Computed properties of Mg4Bi3SbO14 (C2/m)

Mg4Bi3SbO14 was modelled from Ca2Bi2O7 (Imma; itself a constructed crystal) by replacing 25% of the Bi by Sb in an ordered pattern, then replacing Ca by Mg.

r2SCAN: meta-GGA DFT (VASP), gave the structure
PBEsol: plane-wave DFT (VASP), relaxed for itself
SevenNet-l3i5: machine-learned potential, relaxed for itself

Computing times, on virtual CPUs of a shared Intel Xeon server
Method | k-points | One run
r2SCAN (VASP) | 6×6×6 | 4.5 min on 16 CPUs
PBEsol (VASP) | 6×6×6 | 3.2 min on 12 CPUs
SevenNet-l3i5 | n/a | 1.5 s on 1 CPU
One run is the wall time to compute the 22-atom cell from scratch, at fixed geometry with those k-points, plus any analysis of its bands, orbitals and charges, which differs between methods.

An atom moved by 0.9 Å as the cell relaxed, so its bonds may not be those that it was built with. A machine-learned potential finds that this structure, once disturbed, distorts and gains at least 17 meV per atom. The density of states is a broadened average over interpolated bands, and can be 20% or more from the value at the Fermi level itself.

{"space_group": "C2/m (No. 12)", "abc_angstrom": [12.371, 7.407, 7.094], "angles": [90, 124, 90], "sites": [["O", "4i", 0.154, 0, 0.3754], ["O", "4i", 0.4276, 0, 0.1781], ["O", "4i", 0.1182, 0, 0.8659], ["O", "8j", 0.1265, 0.2978, 0.154], ["O", "8j", 0.1214, 0.2701, 0.5955], ["Mg", "2d", 0, 0.5, 0.5], ["Mg", "2a", 0, 0, 0], ["Mg", "4e", 0.25, 0.25, 0], ["Sb", "2b", 0, 0.5, 0], ["Bi", "2c", 0, 0, 0.5], ["Bi", "4f", 0.25, 0.25, 0.5]]}

Method | Formation energy (eV/atom) | Volume per atom (Å³) | Bulk modulus (GPa) | Density of states within 0.4 eV of E_F (states/eV per atom)
r2SCAN | −1.659 | 12.25 | n/a | 0.19
PBEsol | −1.575 | 12.29 | n/a | 0.25
SevenNet-l3i5 | −1.475 | 12.78 | 116 | n/a

It has no band gap in r2SCAN, and the states at the Fermi level are mainly O p.

At 0 K, SevenNet-l3i5 finds it unstable, with imaginary vibration at the zone centre (down to 144i cm⁻¹).